Relaxed structures: P-31m BaSb2O6(10-12) on I-4 ZnGa2S4(100)

1 cell of BaSb2O6(10-12) on 1 of ZnGa2S4(100), with [1-210] along [010]; the film is strained by −0.7% and −4.8% in the plane and +3.5% along its normal. The learned potential PET-MAD placed the film on the substrate, for up to three pairs of terminations. DFT then relaxed up to 6 Å on each side of the interface, with the rest of the substrate held and the rest of the film rigid, and the same atoms of each slab alone.

The interface (8 Ba, 14 Ga, 48 O, 28 S, 16 Sb and 7 Zn atoms), relaxed in r2SCAN+rVV10:
121
Lattice="5.2788 0 0 0 10.3367 0 0 0 53.76" pbc="T T F"
S 1.373 1.212 6.918
S 3.924 3.956 7.031
Ga 2.604 2.518 8.159
Zn 0.304 0.399 8.642
Ga 4.95 4.748 8.754
S 3.95 6.545 9.671
S 1.383 8.983 9.715
S 3.9 1.396 9.778
S 1.371 3.785 9.763
Zn 2.616 5.214 11.097
Ga 0.016 7.769 11.071
Ga 2.666 10.332 11.062
S 1.312 1.339 12.335
S 4.01 3.832 12.374
S 3.907 8.981 12.408
S 1.33 6.544 12.47
Zn 0 0 13.713
Ga 2.639 2.584 13.713
Ga 0 5.168 13.713
S 3.942 6.524 14.973
S 1.38 8.981 15.016
S 3.976 1.356 15.093
S 1.26 3.813 15.05
Ga 2.639 0 16.353
Zn 2.639 5.168 16.353
Ga 0 7.753 16.353
S 1.302 1.356 17.612
S 4.019 3.813 17.655
S 1.337 6.524 17.733
S 3.899 8.981 17.69
Zn 0 0 18.992
Ga 2.639 2.584 18.992
Ga 0 5.168 18.992
S 1.275 3.839 20.33
S 3.947 6.532 20.254
S 1.367 8.941 20.277
S 3.981 1.338 20.361
Ga 2.645 10.28 21.585
Zn 2.633 5.216 21.666
Ga 0.009 7.725 21.651
S 1.368 1.401 22.761
S 4.011 3.85 22.919
S 3.899 8.956 22.98
S 1.328 6.553 23.094
Zn 5.064 0.354 23.937
Ga 2.652 2.576 24.284
Ga 0.054 5.064 24.296
S 3.86 1.23 25.541
O 4.233 6.033 25.498
S 1.41 3.87 25.648
O 5.1 8.753 26.831
Sb 4.803 6.88 27.073
O 2.462 10.111 27.764
Ba 4.301 3.201 27.899
O 0.494 5.7 28.12
O 3.459 7.442 28.356
O 5.105 0.774 28.513
Sb 4.106 9.397 28.501
Sb 1.502 0.213 29.418
O 2.222 2.086 29.352
O 0.403 8.882 29.605
O 3.085 9.609 30.22
O 5.273 3.517 30.327
Ba 1.725 6.78 30.351
O 2.666 4.404 30.868
Sb 1.625 2.726 31.128
O 0.996 0.849 31.241
O 4.885 5.878 31.865
Sb 4.276 3.994 31.966
O 3.236 2.328 32.203
Ba 4.273 0.08 32.808
O 0.621 3.203 32.791
O 2.645 7.296 32.823
O 0.019 8.166 33.441
O 3.644 4.615 33.742
Sb 4.264 6.492 33.654
O 2.262 9.597 34.401
Sb 1.641 7.719 34.488
O 0.608 6.045 34.703
Ba 1.634 3.794 35.335
O 3.261 6.917 35.319
O 0.005 0.674 35.35
O 2.658 1.544 35.968
Sb 1.625 10.206 36.181
O 1.005 8.329 36.269
O 4.901 2.974 36.928
Sb 4.28 1.096 37.015
O 3.247 9.759 37.23
O 0.621 0.295 37.846
O 2.645 4.388 37.878
Ba 4.273 7.509 37.862
O 0.019 5.258 38.495
Sb 4.264 3.584 38.708
O 3.644 1.707 38.796
Sb 1.641 4.811 39.542
O 2.262 6.688 39.456
O 0.608 3.137 39.758
Ba 1.634 0.886 40.389
O 3.261 4.009 40.373
O 0.005 8.102 40.405
O 2.658 8.972 41.022
Sb 1.63 7.302 41.228
O 1.01 5.426 41.319
O 4.891 0.089 42.075
Sb 4.278 8.554 42.089
O 3.246 6.869 42.307
Ba 4.28 4.542 42.846
O 0.644 7.771 42.879
O 2.634 1.467 43.044
O 0.021 2.345 43.68
Sb 4.25 0.672 43.902
O 3.658 9.093 43.92
O 2.308 3.828 44.453
Sb 1.644 1.926 44.744
O 0.615 0.214 44.945
O 0.053 5.703 45.034
Ba 1.559 8.09 45.276
O 3.227 1.098 45.545
Sb 1.349 4.69 45.922
O 0.919 2.861 46.404
O 2.321 5.977 46.823

The strained slab of P-31m BaSb2O6(10-12) alone (8 Ba, 48 O and 16 Sb atoms), relaxed in r2SCAN+rVV10:
72
Lattice="5.2788 0 0 0 10.3367 0 0 0 33.6" pbc="T T F"
O 3.605 5.341 6.597
O 4.971 8.451 7.015
Sb 4.574 6.619 7.5
O 2.675 10.188 7.876
Ba 4.339 3.207 8.127
O 0.587 5.611 8.394
O 0.01 0.741 8.47
Sb 4.258 9.373 8.679
O 3.605 7.471 8.967
Sb 1.651 0.285 9.511
O 2.24 2.198 9.489
O 0.604 8.956 9.738
O 3.27 9.837 10.371
O 5.261 3.522 10.535
Ba 1.637 6.757 10.575
O 2.666 4.418 11.096
O 1.016 0.875 11.334
Sb 1.627 2.743 11.316
O 4.888 5.869 12.086
Sb 4.274 3.991 12.182
O 3.233 2.322 12.398
Ba 4.282 0.084 13.015
O 0.63 3.206 12.998
O 2.653 7.3 13.03
O 0.027 8.169 13.648
O 3.653 4.618 13.949
Sb 4.273 6.495 13.861
O 2.27 9.6 14.608
Sb 1.65 7.722 14.695
O 0.616 6.048 14.91
Ba 1.642 3.798 15.542
O 3.269 6.921 15.526
O 0.014 0.677 15.558
O 2.667 1.547 16.175
Sb 1.634 10.21 16.388
O 1.014 8.332 16.476
O 4.91 2.978 17.136
Sb 4.289 1.1 17.222
O 3.256 9.762 17.438
O 0.63 0.298 18.053
O 2.653 4.391 18.085
Ba 4.282 7.512 18.069
O 0.027 5.261 18.702
Sb 4.273 3.587 18.915
O 3.653 1.71 19.003
Sb 1.65 4.814 19.749
O 2.27 6.692 19.663
O 0.616 3.14 19.965
Ba 1.642 0.89 20.596
O 3.269 4.012 20.58
O 0.014 8.106 20.612
O 2.667 8.976 21.229
Sb 1.639 7.306 21.435
O 1.019 5.43 21.526
O 4.899 0.093 22.282
Sb 4.287 8.558 22.296
O 3.254 6.873 22.514
Ba 4.289 4.546 23.053
O 0.653 7.775 23.086
O 2.643 1.47 23.251
O 0.029 2.348 23.887
Sb 4.259 0.675 24.109
O 3.667 9.097 24.127
O 2.317 3.832 24.66
Sb 1.652 1.929 24.951
O 0.624 0.218 25.152
O 0.062 5.706 25.241
Ba 1.568 8.093 25.483
O 3.236 1.102 25.752
Sb 1.358 4.694 26.129
O 0.928 2.865 26.611
O 2.329 5.981 27.03
